Relaxed structures: Pnma CaTiO3(001) on Pnma GdScO3(100)

1 cell of CaTiO3(001) on 1 of GdScO3(100), with [100] along [001]; the film is strained by +3.8% and +0.1% in the plane and −1.3% along its normal. The learned potential PET-MAD placed the film on the substrate, for up to three pairs of terminations. DFT then relaxed up to 6 Å on each side of the interface, with the rest of the substrate held and the rest of the film rigid, and the same atoms of each slab alone.

The interface (14 Ca, 14 Gd, 84 O, 14 Sc and 14 Ti atoms), relaxed in r2SCAN+rVV10:
140
Lattice="5.4513 0 0 0 7.9097 0 0 0 50.4" pbc="T T F"
O 3.458 0.139 6.507
O 3.458 3.818 6.506
O 0.577 1.98 6.952
Gd 2.818 5.934 7.186
Sc 5.276 0.117 7.359
Sc 5.275 3.841 7.358
Gd 2.663 1.981 7.5
O 4.933 5.934 7.524
O 1.576 4.501 8.449
O 1.577 7.364 8.449
O 4.427 0.512 9.102
O 4.426 3.441 9.101
O 2.001 1.978 9.775
Gd 0.15 5.933 9.776
Sc 2.69 0.018 10.127
Sc 2.69 3.937 10.128
O 3.405 5.933 10.37
Gd 5.339 1.978 10.518
O 1.065 4.496 11.281
O 1.067 7.369 11.281
O 3.767 0.512 11.872
O 3.767 3.443 11.872
Gd 2.626 5.932 12.627
O 0.68 1.977 12.686
Sc 0 0 12.985
Sc 0 3.955 12.985
Gd 2.825 1.977 13.343
O 4.771 5.932 13.285
O 1.685 4.467 14.099
O 1.685 7.398 14.099
O 4.41 0.512 14.742
O 4.41 3.443 14.742
Gd 0.1 5.932 15.497
O 2.046 1.977 15.556
Sc 2.726 0 15.855
Sc 2.726 3.955 15.855
Gd 5.352 1.977 16.213
O 3.406 5.932 16.155
O 1.041 4.467 16.969
O 1.041 7.398 16.969
O 3.767 0.512 17.612
O 3.767 3.443 17.612
O 0.68 1.977 18.426
Gd 2.626 5.932 18.367
Sc 0 0 18.725
Sc 0 3.955 18.725
O 4.771 5.932 19.025
Gd 2.825 1.977 19.083
O 1.685 4.467 19.839
O 1.685 7.398 19.839
O 4.41 0.514 20.465
O 4.411 3.441 20.467
Gd 0.115 5.933 21.239
O 2.058 1.977 21.314
Sc 2.736 3.957 21.581
Sc 2.736 7.907 21.578
O 3.411 5.932 21.897
Gd 5.346 1.977 21.96
O 1.071 4.469 22.714
O 1.071 7.4 22.712
O 3.811 0.508 23.29
O 3.806 3.446 23.299
Gd 2.66 5.934 24.105
O 0.629 1.982 24.213
Sc 5.446 3.987 24.449
Sc 5.444 7.882 24.45
O 4.825 5.937 24.737
Gd 2.817 1.964 24.752
O 1.751 4.362 25.54
O 1.763 7.549 25.518
O 4.248 0.476 26.092
O 4.266 3.511 26.108
O 2.262 2.034 27.063
Ca 0.052 5.898 27.095
Ti 2.725 3.894 27.17
Ti 2.763 7.815 27.169
O 3.086 5.973 27.385
Ca 5.381 1.962 27.459
O 1.119 7.838 28.228
O 1.077 4.094 28.253
O 3.862 0.334 28.754
O 3.807 3.681 28.778
O 5.198 5.963 29.591
Ca 2.558 1.935 29.807
Ca 2.837 5.886 29.772
Ti 5.424 7.793 29.822
Ti 5.439 3.941 29.85
O 0.196 2.035 30.012
O 1.587 4.277 30.926
O 1.613 7.625 30.9
O 4.342 4.189 31.424
O 4.362 7.738 31.433
O 2.813 1.987 32.106
Ca 0.223 5.941 32.419
Ti 2.718 0.01 32.472
Ca 5.213 1.987 32.526
Ti 2.718 3.964 32.473
O 2.623 5.942 32.839
O 1.117 0.299 33.559
O 1.117 3.675 33.557
O 3.843 0.3 34.035
O 3.843 3.673 34.034
O 5.347 5.942 34.753
Ti 5.443 0.009 35.12
Ca 2.487 1.987 35.067
Ti 5.444 3.965 35.12
Ca 2.948 5.942 35.173
O 0.087 1.987 35.486
O 1.592 4.255 36.205
O 1.593 7.628 36.206
O 4.317 4.255 36.681
O 4.319 7.628 36.682
O 2.813 1.987 37.401
Ca 0.223 5.941 37.714
Ti 2.718 0.01 37.767
Ca 5.213 1.987 37.821
Ti 2.718 3.964 37.767
O 2.623 5.942 38.134
O 1.117 0.299 38.853
O 1.117 3.675 38.852
O 3.845 0.299 39.336
O 3.853 3.666 39.328
O 5.324 5.918 40.083
Ca 2.485 2.005 40.356
Ti 5.387 4.032 40.426
Ca 2.923 5.967 40.43
Ti 5.384 0.094 40.457
O 0.127 1.967 40.76
O 1.713 4.183 41.372
O 1.703 7.699 41.383
O 4.448 4.133 42.037
O 4.438 7.75 42.04
O 2.891 1.991 42.924
Ti 2.497 4.011 42.991
Ti 2.491 7.89 42.997
Ca 5.306 2.011 43.059
Ca 5.371 5.954 43.229
O 2.895 5.945 43.306
O 1.032 0.079 43.96
O 1.038 3.91 43.956

The strained slab of Pnma CaTiO3(001) alone (14 Ca, 42 O and 14 Ti atoms), relaxed in r2SCAN+rVV10:
70
Lattice="5.4513 0 0 0 7.9097 0 0 0 30.72" pbc="T T F"
O 4.36 4.02 6.522
O 4.365 7.862 6.519
O 2.508 1.991 7.21
Ca 0.023 1.984 7.281
Ca 0.095 5.928 7.431
Ti 2.913 0.041 7.493
Ti 2.907 3.924 7.496
O 2.53 5.947 7.568
O 0.972 0.166 8.43
O 0.962 3.826 8.431
O 3.713 0.231 9.101
O 3.705 3.752 9.108
O 5.278 5.965 9.735
Ca 2.489 1.967 10.047
Ti 0.035 7.839 10.031
Ti 0.034 3.908 10.06
Ca 2.935 5.926 10.123
O 0.094 2.016 10.374
O 1.573 4.264 11.133
O 1.579 7.633 11.127
O 4.308 4.251 11.645
O 4.311 7.654 11.65
O 2.817 1.987 12.339
Ti 2.722 0.01 12.705
Ti 2.722 3.964 12.706
Ca 0.227 5.941 12.652
Ca 5.217 1.987 12.759
O 2.627 5.942 13.072
O 1.121 0.299 13.792
O 1.121 3.675 13.79
O 3.847 0.3 14.268
O 3.848 3.673 14.267
O 5.352 5.942 14.986
Ca 2.491 1.987 15.3
Ti 5.447 0.009 15.353
Ti 5.448 3.965 15.353
Ca 2.952 5.942 15.406
O 0.092 1.987 15.72
O 1.597 4.255 16.438
O 1.597 7.628 16.439
O 4.322 4.255 16.914
O 4.323 7.628 16.915
O 2.817 1.987 17.634
Ca 0.227 5.941 17.947
Ti 2.722 0.01 18
Ti 2.722 3.964 18
Ca 5.217 1.987 18.054
O 2.627 5.942 18.367
O 1.121 0.299 19.086
O 1.121 3.675 19.084
O 3.849 0.299 19.569
O 3.857 3.666 19.561
O 5.328 5.918 20.317
Ca 2.49 2.005 20.59
Ti 5.388 0.094 20.69
Ti 5.391 4.032 20.659
Ca 2.927 5.967 20.663
O 0.131 1.967 20.993
O 1.717 4.183 21.605
O 1.707 7.699 21.616
O 4.453 4.133 22.27
O 4.442 7.75 22.274
O 2.895 1.991 23.157
Ti 2.501 4.011 23.224
Ti 2.495 7.89 23.23
Ca 5.31 2.011 23.292
O 2.899 5.945 23.539
Ca 5.376 5.954 23.462
O 1.037 0.079 24.193
O 1.042 3.91 24.189
